Relaxed surfaces of GeTi2Al5 (Cmmm)

Miller indices refer to the conventional cell with roughly a = 8.6 Å, b = 5.4 Å, c = 5.4 Å. A slab's termination, or an adsorbate's site, needn't be the most stable one. Unless it was free, the lattice is the bulk crystal's, which may come from another functional.

A (110) slab (15 Al, 3 Ge and 6 Ti atoms), relaxed in r2SCAN with the first 8 atoms held:
24
Lattice="5.0908 0 0 0 5.3627 0 0 0 26.0949" pbc="T T F"
Ti 1.412 0 11.908
Al 3.957 1.348 11.908
Al 1.412 2.681 11.908
Al 3.957 4.014 11.908
Ge 2.823 0 14.187
Al 0.278 1.348 14.187
Ti 2.823 2.681 14.187
Al 0.278 4.014 14.187
Al 3.617 2.681 7.213
Al 1.148 1.302 7.288
Al 1.148 4.06 7.288
Ti 3.766 0 7.507
Ge 0.105 0 9.623
Al 2.567 1.351 9.608
Ti 0.005 2.681 9.584
Al 2.567 4.011 9.608
Ti 4.202 0 16.453
Al 1.65 1.338 16.505
Al 4.209 2.681 16.474
Al 1.65 4.025 16.505
Al 3.134 1.374 18.739
Ti 0.525 2.681 18.731
Al 3.134 3.989 18.739
Ge 0.435 0 19.052
